Relaxed structures from a DFT study of the D022 Al3Ti(112) / 2.4 O atoms per nm² / D022 Al3Ti(112) junction

They can include metastable forms and reference structures, such as a clean host or a free molecule. Learned potentials proposed many of the starting structures, and made any amorphous part.

The stack (90 Al, 2 O and 30 Ti atoms), relaxed in r2SCAN under constraints:
122
Lattice="7.4091 0 0 -2.9722 11.0895 0 0 0 34" pbc="T T F"
Ti 3.45 0.272 6.5
Al 0.732 1.196 6.5
Al 5.424 2.12 6.5
Al 2.707 3.045 6.5
Ti -0.011 3.969 6.5
Al 4.681 4.893 6.5
Al 1.964 5.817 6.5
Al -0.754 6.741 6.5
Ti 3.938 7.665 6.5
Al 1.221 8.589 6.5
Al -1.497 9.513 6.5
Al 3.195 10.438 6.5
Al 5.18 0.403 8.786
Al 2.463 1.327 8.786
Al -0.255 2.251 8.786
Ti 4.437 3.175 8.786
Al 1.72 4.099 8.786
Al -0.998 5.023 8.786
Al 3.694 5.947 8.786
Ti 0.976 6.871 8.786
Al -1.741 7.796 8.786
Al 2.951 8.72 8.786
Al 0.233 9.644 8.786
Ti -2.484 10.568 8.786
Al 6.913 0.533 11.083
Al 4.193 1.455 11.079
Ti 1.48 2.379 11.095
Al 6.172 3.309 11.079
Al 3.456 4.223 11.077
Al 0.732 5.149 11.07
Ti 5.426 6.074 11.085
Al 2.71 7.003 11.069
Al -0.01 7.924 11.072
Al 4.676 8.85 11.075
Ti 1.965 9.775 11.088
Al -0.752 10.704 11.077
Al -0.25 6.201 13.347
Al 1.722 8.054 13.343
Ti -1.012 8.981 13.348
Al 1.229 0.664 13.375
Ti 5.925 1.592 13.376
Al 3.21 2.512 13.375
Al 0.49 3.435 13.372
Al 5.184 4.365 13.369
Ti 2.467 5.277 13.354
Al 4.433 7.129 13.357
Al 3.68 9.907 13.369
Al 0.966 10.837 13.366
Al 1.488 6.326 15.621
Al -1.232 7.247 15.611
Ti 3.435 8.174 15.639
Al 0.682 9.113 15.569
Al -2.036 10.046 15.642
Ti 2.959 0.797 15.684
Al 0.24 1.729 15.672
Al 4.929 2.682 15.653
Al 2.226 3.572 15.661
Ti -0.483 4.504 15.661
Al 4.197 5.423 15.662
Al 2.686 10.965 15.685
Al 2.392 9.199 17.783
Al 4.688 1.101 17.927
Al -1.457 5.538 17.946
Ti 0.489 7.315 17.888
Al -2.182 8.227 17.851
Al -0.417 10.325 17.854
Ti 7.382 0.034 18.013
Al 1.977 1.927 17.976
Al -0.705 2.827 17.96
Ti 3.975 3.748 17.969
Al 1.269 4.641 17.96
Al 3.213 6.502 17.973
O 0.746 9.258 18.801
O 3.205 9.753 19.27
Al 1.757 0.265 20.321
Al 6.494 1.266 20.296
Al 3.758 2.048 20.272
Ti 1.067 2.993 20.299
Al 5.754 3.902 20.281
Al 3.077 4.755 20.319
Al 0.332 5.702 20.28
Ti 5.064 6.641 20.264
Al -0.206 8.389 20.339
Al 4.547 9.261 20.34
Al 2.399 7.371 20.384
Ti 1.61 10.467 20.35
Al 3.545 0.335 22.623
Al 0.841 1.265 22.612
Ti 5.515 2.164 22.576
Al 2.817 3.1 22.601
Al 0.083 4.013 22.597
Al 4.794 4.93 22.598
Ti 2.078 5.829 22.607
Al -0.618 6.771 22.615
Al 4.079 7.689 22.608
Al 1.375 8.639 22.571
Ti -1.356 9.568 22.551
Al 3.339 10.5 22.594
Al 5.297 0.449 24.888
Ti 2.58 1.373 24.888
Al -0.138 2.297 24.888
Al 4.554 3.222 24.888
Al 1.837 4.146 24.888
Ti -0.881 5.07 24.888
Al 3.811 5.994 24.888
Al 1.093 6.918 24.888
Al -1.624 7.842 24.888
Ti 3.068 8.766 24.888
Al 0.35 9.69 24.888
Al -2.367 10.615 24.888
Ti 7.027 0.58 27.174
Al 4.31 1.504 27.174
Al 1.592 2.428 27.174
Al 6.284 3.352 27.174
Ti 3.567 4.276 27.174
Al 0.849 5.2 27.174
Al 5.541 6.124 27.174
Al 2.824 7.048 27.174
Ti 0.106 7.973 27.174
Al 4.798 8.897 27.174
Al 2.081 9.821 27.174
Al -0.637 10.745 27.174

The stack (90 Al, 2 O and 30 Ti atoms), relaxed in r2SCAN under constraints:
122
Lattice="7.4091 0 0 -2.9722 11.0895 0 0 0 34" pbc="T T F"
Ti 3.45 0.272 6.5
Al 0.732 1.196 6.5
Al 5.424 2.12 6.5
Al 2.707 3.045 6.5
Ti -0.011 3.969 6.5
Al 4.681 4.893 6.5
Al 1.964 5.817 6.5
Al -0.754 6.741 6.5
Ti 3.938 7.665 6.5
Al 1.221 8.589 6.5
Al -1.497 9.513 6.5
Al 3.195 10.438 6.5
Al 5.18 0.403 8.786
Al 2.463 1.327 8.786
Al -0.255 2.251 8.786
Ti 4.437 3.175 8.786
Al 1.72 4.099 8.786
Al -0.998 5.023 8.786
Al 3.694 5.947 8.786
Ti 0.976 6.871 8.786
Al -1.741 7.796 8.786
Al 2.951 8.72 8.786
Al 0.233 9.644 8.786
Ti -2.484 10.568 8.786
Al 6.916 0.529 11.085
Al 4.2 1.445 11.067
Ti 1.48 2.375 11.094
Al 6.167 3.307 11.072
Al 3.445 4.226 11.074
Al 0.724 5.15 11.074
Ti 5.42 6.076 11.081
Al 2.707 7.001 11.072
Al -0.014 7.929 11.068
Al 4.678 8.851 11.074
Ti 1.971 9.768 11.092
Al -0.744 10.698 11.079
Al 3.222 2.485 13.341
Al 0.465 3.448 13.346
Al -0.292 6.219 13.337
Al 4.414 7.158 13.342
Al 1.719 8.069 13.349
Al 1.256 0.664 13.368
Ti 5.946 1.583 13.39
Al 5.141 4.343 13.352
Ti 2.448 5.269 13.367
Ti -0.989 8.982 13.359
Al 3.715 9.911 13.383
Al 0.99 10.826 13.377
Al 2.25 3.482 15.599
Ti -0.606 4.534 15.639
Al 4.139 5.48 15.617
Al 1.373 6.459 15.561
Ti 2.99 0.777 15.685
Al 0.286 1.587 15.688
Al 4.979 2.562 15.677
Al -1.263 7.294 15.669
Ti 3.458 8.176 15.677
Al 0.741 9.117 15.665
Al -1.954 9.994 15.679
Al 2.715 10.914 15.677
O 0.671 3.44 16.688
O 2.827 4.687 16.971
Al 4.761 0.833 17.99
Al -0.641 2.647 18.043
Ti 4.105 3.593 18.021
Al -1.481 5.565 17.982
Al 3.212 6.54 17.971
Ti 0.508 7.35 17.974
Al -2.19 8.302 17.982
Al 2.48 9.222 17.98
Al -0.215 10.1 17.995
Ti -2.932 11.04 17.982
Al 2.125 1.667 18.099
Al 1.247 4.644 18.06
Al 1.779 0.058 20.31
Al 6.494 0.969 20.317
Al 3.791 1.908 20.322
Ti 1.051 2.858 20.293
Al 5.767 3.784 20.307
Al 3.034 4.679 20.314
Al 0.277 5.642 20.318
Ti 4.962 6.544 20.269
Al 2.243 7.463 20.291
Al -0.464 8.391 20.282
Al 4.22 9.305 20.276
Ti 1.516 10.235 20.3
Al 3.513 0.198 22.591
Al 0.791 1.127 22.588
Ti 5.488 2.051 22.578
Al 2.774 2.977 22.586
Al 0.054 3.901 22.585
Al 4.741 4.82 22.587
Ti 2.019 5.752 22.565
Al -0.701 6.682 22.592
Al 3.992 7.598 22.574
Al 1.271 8.518 22.58
Ti -1.445 9.448 22.567
Al 3.258 10.366 22.585
Al 5.24 0.332 24.873
Ti 2.522 1.256 24.873
Al -0.195 2.18 24.873
Al 4.497 3.104 24.873
Al 1.779 4.029 24.873
Ti -0.938 4.953 24.873
Al 3.754 5.877 24.873
Al 1.036 6.801 24.873
Al -1.681 7.725 24.873
Ti 3.01 8.649 24.873
Al 0.293 9.573 24.873
Al -2.424 10.497 24.873
Ti 6.97 0.462 27.159
Al 4.252 1.387 27.159
Al 1.535 2.311 27.159
Al 6.227 3.235 27.159
Ti 3.509 4.159 27.159
Al 0.792 5.083 27.159
Al 5.484 6.007 27.159
Al 2.766 6.931 27.159
Ti 0.049 7.855 27.159
Al 4.741 8.78 27.159
Al 2.023 9.704 27.159
Al -0.694 10.628 27.159

The stack (90 Al, 2 O and 30 Ti atoms), relaxed in r2SCAN under constraints:
122
Lattice="7.4091 0 0 -2.9722 11.0895 0 0 0 34" pbc="T T F"
Ti 3.45 0.272 6.5
Al 0.732 1.196 6.5
Al 5.424 2.12 6.5
Al 2.707 3.045 6.5
Ti -0.011 3.969 6.5
Al 4.681 4.893 6.5
Al 1.964 5.817 6.5
Al -0.754 6.741 6.5
Ti 3.938 7.665 6.5
Al 1.221 8.589 6.5
Al -1.497 9.513 6.5
Al 3.195 10.438 6.5
Al 5.18 0.403 8.786
Al 2.463 1.327 8.786
Al -0.255 2.251 8.786
Ti 4.437 3.175 8.786
Al 1.72 4.099 8.786
Al -0.998 5.023 8.786
Al 3.694 5.947 8.786
Ti 0.976 6.871 8.786
Al -1.741 7.796 8.786
Al 2.951 8.72 8.786
Al 0.233 9.644 8.786
Ti -2.484 10.568 8.786
Al 6.915 0.531 11.088
Al 4.189 1.461 11.076
Ti 1.475 2.385 11.098
Al 6.173 3.306 11.077
Al 3.456 4.22 11.074
Al 0.727 5.151 11.072
Ti 5.429 6.07 11.075
Al 2.715 6.998 11.052
Al -0.013 7.927 11.08
Al 4.676 8.852 11.08
Ti 1.963 9.776 11.091
Al -0.756 10.707 11.085
Ti 2.462 5.274 13.342
Al 4.446 7.12 13.33
Al 1.75 8.024 13.318
Al 1.222 0.687 13.384
Ti 5.92 1.604 13.376
Al 3.2 2.523 13.382
Al 0.477 3.447 13.383
Al 5.184 4.357 13.359
Al -0.251 6.203 13.353
Ti -0.997 8.991 13.395
Al 3.688 9.923 13.375
Al 0.957 10.881 13.356
Al 0.79 9.12 15.499
Al 4.163 5.397 15.609
Al 1.484 6.358 15.615
Al -1.299 7.225 15.614
Ti 3.52 8.19 15.578
Ti 2.941 0.85 15.682
Al 0.221 1.751 15.689
Al 4.914 2.667 15.689
Al 2.189 3.579 15.671
Ti -0.523 4.516 15.695
Al -2.005 10.1 15.669
Al 2.704 10.999 15.677
O 0.689 9.101 17.305
Al 3.243 6.412 17.862
Ti 7.369 0.015 18.004
Al 4.643 0.982 18.026
Al 1.908 1.903 17.995
Al 6.606 2.777 18.012
Ti 3.864 3.727 18.001
Al 1.161 4.581 17.978
Al 5.822 5.463 18.022
Ti 0.27 7.266 17.979
Al 5.071 8.348 18.028
Al 2.394 9.312 18.062
Al -0.359 10.318 18.154
O 2.11 7.565 18.683
Al 6.385 1.127 20.328
Al 3.638 2.052 20.331
Ti 0.925 2.962 20.335
Al 5.617 3.861 20.33
Al 2.925 4.795 20.329
Ti 4.928 6.658 20.326
Al 1.655 0.223 20.4
Al 0.148 5.69 20.365
Al -0.538 8.561 20.375
Al 4.152 9.456 20.361
Al 2.161 7.664 20.492
Ti 1.412 10.467 20.466
Ti 5.363 2.184 22.62
Al 2.654 3.123 22.638
Al -0.063 4.034 22.64
Al 4.634 4.951 22.633
Ti 1.913 5.891 22.595
Al -0.802 6.813 22.646
Al 3.377 0.369 22.681
Al 0.666 1.28 22.656
Al 3.918 7.718 22.653
Al 1.137 8.684 22.685
Ti -1.553 9.598 22.652
Al 3.153 10.512 22.653
Al 5.123 0.477 24.939
Ti 2.406 1.401 24.939
Al -0.312 2.326 24.939
Al 4.38 3.25 24.939
Al 1.663 4.174 24.939
Ti -1.055 5.098 24.939
Al 3.637 6.022 24.939
Al 0.92 6.946 24.939
Al -1.798 7.87 24.939
Ti 2.894 8.794 24.939
Al 0.177 9.719 24.939
Al -2.541 10.643 24.939
Ti 6.853 0.608 27.225
Al 4.136 1.532 27.225
Al 1.419 2.456 27.225
Al 6.11 3.38 27.225
Ti 3.393 4.304 27.225
Al 0.676 5.228 27.225
Al 5.367 6.152 27.225
Al 2.65 7.077 27.225
Ti -0.067 8.001 27.225
Al 4.624 8.925 27.225
Al 1.907 9.849 27.225
Al -0.81 10.773 27.225

The stack (90 Al, 2 O and 30 Ti atoms), relaxed in r2SCAN under constraints:
122
Lattice="7.4091 0 0 -2.9722 11.0895 0 0 0 34" pbc="T T F"
Ti 3.45 0.272 6.5
Al 0.732 1.196 6.5
Al 5.424 2.12 6.5
Al 2.707 3.045 6.5
Ti -0.011 3.969 6.5
Al 4.681 4.893 6.5
Al 1.964 5.817 6.5
Al -0.754 6.741 6.5
Ti 3.938 7.665 6.5
Al 1.221 8.589 6.5
Al -1.497 9.513 6.5
Al 3.195 10.438 6.5
Al 5.18 0.403 8.786
Al 2.463 1.327 8.786
Al -0.255 2.251 8.786
Ti 4.437 3.175 8.786
Al 1.72 4.099 8.786
Al -0.998 5.023 8.786
Al 3.694 5.947 8.786
Ti 0.976 6.871 8.786
Al -1.741 7.796 8.786
Al 2.951 8.72 8.786
Al 0.233 9.644 8.786
Ti -2.484 10.568 8.786
Al 6.185 3.285 11.043
Al 6.91 0.528 11.093
Al 4.189 1.455 11.09
Ti 1.479 2.376 11.094
Al 3.452 4.221 11.052
Al 0.722 5.147 11.074
Ti 5.422 6.077 11.071
Al 2.7 7.01 11.067
Al -0.011 7.928 11.084
Al 4.678 8.864 11.063
Ti 1.959 9.779 11.107
Al -0.75 10.709 11.093
Al 5.21 4.322 13.236
Ti 2.44 5.245 13.303
Al 4.407 7.198 13.295
Al 1.229 0.68 13.401
Ti 5.91 1.589 13.414
Al 3.212 2.514 13.399
Al 0.474 3.414 13.369
Al -0.285 6.211 13.36
Al 1.707 8.047 13.398
Ti -0.989 9.002 13.378
Al 3.693 9.923 13.375
Al 0.971 10.843 13.407
Al 4.191 5.492 15.31
Al -1.201 7.337 15.631
Ti 2.956 0.807 15.723
Al 0.202 1.702 15.714
Al 2.113 3.511 15.654
Ti -0.483 4.513 15.653
Al 1.466 6.353 15.68
Ti 3.487 8.259 15.67
Al 0.736 9.105 15.711
Al -1.968 10.06 15.694
Al 2.693 10.938 15.714
Al 4.971 2.569 15.803
O 3.191 6.402 16.463
O 4.954 4.443 16.574
Al 4.637 0.865 18.035
Al 1.906 1.743 18.046
Al 1.135 4.527 18.039
Ti 0.329 7.33 18.045
Al 5.134 8.295 18.045
Al 2.374 9.168 18.05
Al -0.315 10.114 18.024
Ti 4.37 11.005 18.016
Al 6.666 2.615 18.101
Ti 3.813 3.572 18.111
Al 5.901 5.355 18.081
Al 3.019 6.451 18.25
Al 1.644 0.051 20.331
Al 6.358 0.957 20.347
Al 5.6 3.74 20.33
Al 0.171 5.604 20.347
Ti 4.839 6.519 20.295
Al -0.606 8.39 20.333
Al 4.097 9.304 20.332
Ti 1.383 10.237 20.339
Al 3.616 1.895 20.353
Ti 0.91 2.821 20.35
Al 2.883 4.652 20.379
Al 2.082 7.516 20.401
Al 3.368 0.201 22.628
Al 0.654 1.113 22.629
Ti 5.351 2.041 22.612
Al 2.632 2.965 22.639
Al -0.091 3.896 22.629
Al 4.604 4.811 22.626
Ti 1.883 5.748 22.62
Al -0.832 6.67 22.62
Al 3.863 7.586 22.626
Ti -1.581 9.441 22.616
Al 3.122 10.358 22.631
Al 1.126 8.523 22.653
Al 5.101 0.327 24.919
Ti 2.384 1.251 24.919
Al -0.333 2.175 24.919
Al 4.358 3.099 24.919
Al 1.641 4.023 24.919
Ti -1.076 4.947 24.919
Al 3.615 5.871 24.919
Al 0.898 6.795 24.919
Al -1.819 7.72 24.919
Ti 2.872 8.644 24.919
Al 0.155 9.568 24.919
Al -2.563 10.492 24.919
Ti 6.832 0.457 27.205
Al 4.114 1.381 27.205
Al 1.397 2.305 27.205
Al 6.089 3.229 27.205
Ti 3.371 4.153 27.205
Al 0.654 5.078 27.205
Al 5.346 6.002 27.205
Al 2.628 6.926 27.205
Ti -0.089 7.85 27.205
Al 4.602 8.774 27.205
Al 1.885 9.698 27.205
Al -0.832 10.622 27.205

The stack (90 Al, 2 O and 30 Ti atoms), relaxed in r2SCAN under constraints:
122
Lattice="7.4091 0 0 -2.9722 11.0895 0 0 0 34" pbc="T T F"
Ti 3.45 0.272 6.5
Al 0.732 1.196 6.5
Al 5.424 2.12 6.5
Al 2.707 3.045 6.5
Ti -0.011 3.969 6.5
Al 4.681 4.893 6.5
Al 1.964 5.817 6.5
Al -0.754 6.741 6.5
Ti 3.938 7.665 6.5
Al 1.221 8.589 6.5
Al -1.497 9.513 6.5
Al 3.195 10.438 6.5
Al 5.18 0.403 8.786
Al 2.463 1.327 8.786
Al -0.255 2.251 8.786
Ti 4.437 3.175 8.786
Al 1.72 4.099 8.786
Al -0.998 5.023 8.786
Al 3.694 5.947 8.786
Ti 0.976 6.871 8.786
Al -1.741 7.796 8.786
Al 2.951 8.72 8.786
Al 0.233 9.644 8.786
Ti -2.484 10.568 8.786
Al 6.911 0.535 11.083
Al 4.191 1.46 11.075
Ti 1.478 2.382 11.099
Al 6.173 3.308 11.083
Al 3.455 4.223 11.083
Al 0.732 5.148 11.079
Ti 5.428 6.07 11.088
Al 2.712 6.997 11.063
Al -0.011 7.925 11.062
Al 4.676 8.848 11.076
Ti 1.965 9.774 11.077
Al -0.754 10.707 11.073
Al 1.72 8.055 13.315
Ti -1.022 8.977 13.335
Al 0.949 10.854 13.33
Al 1.222 0.668 13.375
Ti 5.922 1.585 13.382
Al 3.209 2.512 13.383
Al 0.488 3.438 13.383
Al 5.185 4.354 13.38
Ti 2.465 5.281 13.373
Al -0.278 6.207 13.354
Al 4.434 7.118 13.352
Al 3.683 9.912 13.364
Al 1.363 6.395 15.536
Al 0.662 9.158 15.474
Ti 3.449 8.172 15.622
Al -2.018 10.047 15.641
Ti 2.979 0.801 15.677
Al 0.248 1.725 15.683
Al 4.946 2.676 15.671
Al 2.226 3.569 15.679
Ti -0.475 4.5 15.685
Al 4.21 5.399 15.673
Al -1.272 7.274 15.703
Al 2.692 10.946 15.693
O 2.525 7.695 17.453
Al -0.311 10.338 17.828
Ti 0.087 0.049 18
Al 4.755 1.067 17.955
Al 2.013 1.905 17.999
Al -0.69 2.808 17.994
Ti 3.978 3.726 17.985
Al 1.276 4.615 17.991
Al -1.426 5.527 17.999
Ti 0.528 7.386 18.001
Al 2.723 9.398 18.009
Al -2.064 8.346 18.066
Al 3.393 6.32 18.189
O 1.022 9.371 18.528
Al 1.731 0.096 20.317
Al 6.433 1.013 20.303
Al 3.705 1.926 20.304
Ti 0.99 2.867 20.326
Al 5.694 3.784 20.315
Al 0.281 5.617 20.306
Ti 4.96 6.567 20.338
Al 4.186 9.323 20.329
Al 2.989 4.673 20.367
Al -0.441 8.309 20.44
Ti 1.474 10.263 20.375
Al 2.275 7.41 20.522
Al 3.455 0.228 22.645
Al 0.744 1.137 22.621
Ti 5.44 2.056 22.597
Al 2.726 2.977 22.629
Al 0 3.9 22.626
Al 4.698 4.815 22.631
Ti 1.978 5.739 22.65
Al -0.729 6.663 22.643
Ti -1.488 9.459 22.609
Al 3.221 10.39 22.636
Al 3.976 7.58 22.675
Al 1.236 8.537 22.674
Al 5.199 0.344 24.927
Ti 2.482 1.268 24.927
Al -0.235 2.192 24.927
Al 4.456 3.116 24.927
Al 1.739 4.04 24.927
Ti -0.978 4.964 24.927
Al 3.713 5.888 24.927
Al 0.996 6.813 24.927
Al -1.721 7.737 24.927
Ti 2.97 8.661 24.927
Al 0.253 9.585 24.927
Al -2.464 10.509 24.927
Ti 6.93 0.474 27.214
Al 4.212 1.398 27.214
Al 1.495 2.322 27.214
Al 6.187 3.246 27.214
Ti 3.469 4.171 27.214
Al 0.752 5.095 27.214
Al 5.444 6.019 27.214
Al 2.726 6.943 27.214
Ti 0.009 7.867 27.214
Al 4.701 8.791 27.214
Al 1.983 9.715 27.214
Al -0.734 10.639 27.214

One of the parted halves (45 Al, 1 O and 15 Ti atoms), relaxed in r2SCAN with the first 24 atoms held:
61
Lattice="7.4091 0 0 -2.9722 11.0895 0 0 0 34" pbc="T T F"
Ti 3.45 0.272 6.5
Al 0.732 1.196 6.5
Al 5.424 2.12 6.5
Al 2.707 3.045 6.5
Ti -0.011 3.969 6.5
Al 4.681 4.893 6.5
Al 1.964 5.817 6.5
Al -0.754 6.741 6.5
Ti 3.938 7.665 6.5
Al 1.221 8.589 6.5
Al -1.497 9.513 6.5
Al 3.195 10.438 6.5
Al 5.18 0.403 8.786
Al 2.463 1.327 8.786
Al -0.255 2.251 8.786
Ti 4.437 3.175 8.786
Al 1.72 4.099 8.786
Al -0.998 5.023 8.786
Al 3.694 5.947 8.786
Ti 0.976 6.871 8.786
Al -1.741 7.796 8.786
Al 2.951 8.72 8.786
Al 0.233 9.644 8.786
Ti -2.484 10.568 8.786
Al 6.908 0.53 11.089
Al 4.187 1.455 11.085
Ti 1.475 2.386 11.079
Al 6.172 3.305 11.079
Al 3.452 4.226 11.082
Al 0.726 5.148 11.091
Ti 5.428 6.07 11.073
Al 2.707 7.003 11.075
Al -0.008 7.916 11.08
Al 4.672 8.847 11.068
Ti 1.96 9.765 11.067
Al -0.753 10.701 11.063
Al 1.236 0.644 13.349
Al 4.454 7.117 13.33
Al 0.978 10.805 13.334
Ti 5.897 1.584 13.411
Al 3.187 2.507 13.389
Al 0.503 3.414 13.378
Al 5.186 4.356 13.358
Ti 2.462 5.293 13.385
Al -0.247 6.218 13.413
Al 1.709 8.057 13.373
Ti -1.011 8.987 13.36
Al 3.683 9.887 13.37
Ti 2.931 0.777 15.57
Al 0.262 1.678 15.592
Ti -0.474 4.465 15.636
Al 4.213 5.471 15.604
Al -1.334 7.297 15.642
Ti 3.434 8.152 15.564
Al 2.63 10.919 15.637
Al 0.703 9.121 15.67
Al 4.796 2.753 15.766
Al 2.147 3.555 15.781
Al 1.383 6.426 15.846
Al -2.08 10.082 15.754
O 1.089 4.804 16.701

One of the parted halves (45 Al, 1 O and 15 Ti atoms), relaxed in r2SCAN with the first 24 atoms held:
61
Lattice="7.4091 0 0 -2.9722 11.0895 0 0 0 34" pbc="T T F"
Al 5.143 0.425 24.911
Ti 2.425 1.349 24.911
Al -0.292 2.273 24.911
Al 4.4 3.197 24.911
Al 1.682 4.121 24.911
Ti -1.035 5.046 24.911
Al 3.657 5.97 24.911
Al 0.939 6.894 24.911
Al -1.778 7.818 24.911
Ti 2.913 8.742 24.911
Al 0.196 9.666 24.911
Al -2.521 10.59 24.911
Ti 6.873 0.555 27.198
Al 4.155 1.479 27.198
Al 1.438 2.404 27.198
Al 6.13 3.328 27.198
Ti 3.412 4.252 27.198
Al 0.695 5.176 27.198
Al 5.387 6.1 27.198
Al 2.669 7.024 27.198
Ti -0.048 7.948 27.198
Al 4.644 8.872 27.198
Al 1.926 9.797 27.198
Al -0.791 10.721 27.198
O 2.134 7.7 17.129
Al 2.018 1.812 17.935
Al -1.42 5.494 17.913
Al 3.198 6.386 17.942
Al 2.598 9.289 17.904
Al 4.703 0.96 18.016
Al -2.164 8.385 18.042
Ti 7.377 0.06 18.124
Al 6.607 2.765 18.055
Ti 3.89 3.751 18.125
Al 1.266 4.574 18.066
Ti 0.496 7.473 18.124
Al -0.35 10.212 18.122
Al 3.653 2.003 20.308
Ti 0.932 2.912 20.318
Al 5.62 3.855 20.322
Al 0.199 5.701 20.311
Ti 4.878 6.627 20.259
Al 4.147 9.393 20.315
Ti 1.43 10.287 20.268
Al 1.659 0.163 20.357
Al 6.339 1.096 20.356
Al 2.887 4.791 20.368
Al 2.171 7.525 20.37
Al -0.574 8.486 20.383
Al 3.413 0.288 22.603
Al 0.683 1.215 22.632
Ti 5.382 2.14 22.627
Al 2.672 3.063 22.62
Al -0.061 3.993 22.61
Al 4.636 4.909 22.621
Ti 1.917 5.835 22.633
Al -0.79 6.762 22.617
Al 3.901 7.678 22.61
Al 1.179 8.602 22.626
Ti -1.542 9.537 22.638
Al 3.161 10.452 22.617

One of the parted halves (45 Al, 2 O and 15 Ti atoms), relaxed in r2SCAN with the first 24 atoms held:
62
Lattice="7.4091 0 0 -2.9722 11.0895 0 0 0 34" pbc="T T F"
Al 5.143 0.425 24.911
Ti 2.425 1.349 24.911
Al -0.292 2.273 24.911
Al 4.4 3.197 24.911
Al 1.682 4.121 24.911
Ti -1.035 5.046 24.911
Al 3.657 5.97 24.911
Al 0.939 6.894 24.911
Al -1.778 7.818 24.911
Ti 2.913 8.742 24.911
Al 0.196 9.666 24.911
Al -2.521 10.59 24.911
Ti 6.873 0.555 27.198
Al 4.155 1.479 27.198
Al 1.438 2.404 27.198
Al 6.13 3.328 27.198
Ti 3.412 4.252 27.198
Al 0.695 5.176 27.198
Al 5.387 6.1 27.198
Al 2.669 7.024 27.198
Ti -0.048 7.948 27.198
Al 4.644 8.872 27.198
Al 1.926 9.797 27.198
Al -0.791 10.721 27.198
O 5.646 4.044 17.136
O 2.171 7.765 17.125
Al 2.057 1.868 17.887
Al -0.716 2.722 17.945
Al -1.32 5.647 17.887
Al 2.617 9.356 17.886
Al 4.75 0.914 18.031
Al -2.13 8.421 18.011
Ti -0.008 0.101 18.115
Ti 3.985 3.828 18.108
Al 1.341 4.628 18.085
Al 3.166 6.486 18.062
Ti 0.541 7.51 18.112
Al -0.323 10.257 18.116
Ti 4.889 6.612 20.23
Al 3.663 2.007 20.296
Ti 0.929 2.934 20.285
Al 0.209 5.697 20.313
Al 4.152 9.398 20.3
Ti 1.433 10.292 20.283
Al 1.669 0.175 20.353
Al 6.345 1.105 20.356
Al 5.641 3.838 20.376
Al 2.9 4.786 20.398
Al 2.172 7.533 20.391
Al -0.575 8.496 20.372
Al 3.41 0.292 22.602
Al 0.684 1.22 22.63
Ti 5.381 2.138 22.631
Al 2.676 3.067 22.615
Al -0.051 3.988 22.615
Al 4.643 4.911 22.629
Ti 1.919 5.842 22.641
Al -0.782 6.761 22.613
Al 3.91 7.678 22.604
Al 1.179 8.609 22.631
Ti -1.537 9.537 22.634
Al 3.167 10.453 22.612

One of the parted halves (45 Al, 2 O and 15 Ti atoms), relaxed in r2SCAN with the first 24 atoms held:
62
Lattice="7.4091 0 0 -2.9722 11.0895 0 0 0 34" pbc="T T F"
Ti 3.45 0.272 6.5
Al 0.732 1.196 6.5
Al 5.424 2.12 6.5
Al 2.707 3.045 6.5
Ti -0.011 3.969 6.5
Al 4.681 4.893 6.5
Al 1.964 5.817 6.5
Al -0.754 6.741 6.5
Ti 3.938 7.665 6.5
Al 1.221 8.589 6.5
Al -1.497 9.513 6.5
Al 3.195 10.438 6.5
Al 5.18 0.403 8.786
Al 2.463 1.327 8.786
Al -0.255 2.251 8.786
Ti 4.437 3.175 8.786
Al 1.72 4.099 8.786
Al -0.998 5.023 8.786
Al 3.694 5.947 8.786
Ti 0.976 6.871 8.786
Al -1.741 7.796 8.786
Al 2.951 8.72 8.786
Al 0.233 9.644 8.786
Ti -2.484 10.568 8.786
Al 6.915 0.538 11.083
Al 4.188 1.459 11.082
Ti 1.483 2.387 11.067
Al 6.18 3.305 11.068
Al 3.454 4.233 11.095
Al 0.724 5.162 11.085
Ti 5.429 6.078 11.064
Al 2.713 7.006 11.066
Al -0.018 7.936 11.093
Al 4.674 8.854 11.085
Ti 1.972 9.773 11.056
Al -0.752 10.704 11.069
Al 1.224 0.689 13.322
Al 0.521 3.423 13.341
Al 5.197 4.352 13.344
Al 4.469 7.12 13.326
Al 1.721 8.083 13.307
Al 0.993 10.83 13.299
Ti 5.937 1.593 13.414
Al 3.202 2.519 13.402
Ti 2.461 5.324 13.415
Al -0.258 6.218 13.399
Al 3.685 9.919 13.385
Ti -0.996 9.005 13.467
Ti 2.881 0.698 15.589
Ti -0.535 4.427 15.582
Al 4.217 5.36 15.582
Ti 3.353 8.107 15.586
Al 0.727 9.131 15.635
Al 2.553 10.988 15.612
Al 2.116 3.614 15.668
Al -1.385 7.196 15.687
Al 0.173 1.805 15.752
Al 4.808 2.66 15.81
Al 1.277 6.261 15.813
Al -2.195 9.968 15.812
O 1.219 0.483 16.562
O 1.724 7.852 16.572

One of the parted halves (45 Al and 15 Ti atoms), relaxed in r2SCAN with the first 24 atoms held:
60
Lattice="7.4091 0 0 -2.9722 11.0895 0 0 0 34" pbc="T T F"
Ti 3.45 0.272 6.5
Al 0.732 1.196 6.5
Al 5.424 2.12 6.5
Al 2.707 3.045 6.5
Ti -0.011 3.969 6.5
Al 4.681 4.893 6.5
Al 1.964 5.817 6.5
Al -0.754 6.741 6.5
Ti 3.938 7.665 6.5
Al 1.221 8.589 6.5
Al -1.497 9.513 6.5
Al 3.195 10.438 6.5
Al 5.18 0.403 8.786
Al 2.463 1.327 8.786
Al -0.255 2.251 8.786
Ti 4.437 3.175 8.786
Al 1.72 4.099 8.786
Al -0.998 5.023 8.786
Al 3.694 5.947 8.786
Ti 0.976 6.871 8.786
Al -1.741 7.796 8.786
Al 2.951 8.72 8.786
Al 0.233 9.644 8.786
Ti -2.484 10.568 8.786
Al 6.909 0.531 11.088
Al 4.186 1.454 11.075
Ti 1.475 2.377 11.069
Al 6.167 3.309 11.074
Al 3.449 4.225 11.087
Al 0.726 5.15 11.076
Ti 5.424 6.073 11.068
Al 2.707 7.005 11.075
Al -0.012 7.923 11.088
Al 4.675 8.848 11.075
Ti 1.964 9.771 11.069
Al -0.754 10.701 11.077
Al 0.502 3.418 13.335
Al 4.448 7.119 13.331
Al 0.988 10.814 13.333
Al 1.234 0.666 13.375
Ti 5.911 1.598 13.4
Al 3.199 2.506 13.374
Al 5.183 4.364 13.372
Ti 2.453 5.292 13.398
Al -0.262 6.203 13.374
Al 1.722 8.06 13.373
Ti -1.008 8.99 13.401
Al 3.687 9.9 13.375
Ti 2.968 0.783 15.569
Al 0.248 1.772 15.645
Al 2.161 3.561 15.645
Ti -0.491 4.481 15.569
Al 4.196 5.467 15.642
Al -1.3 7.258 15.645
Ti 3.457 8.178 15.569
Al 0.739 9.164 15.644
Al 2.649 10.958 15.644
Al 1.377 6.442 15.746
Al 4.838 2.744 15.752
Al -2.087 10.141 15.753
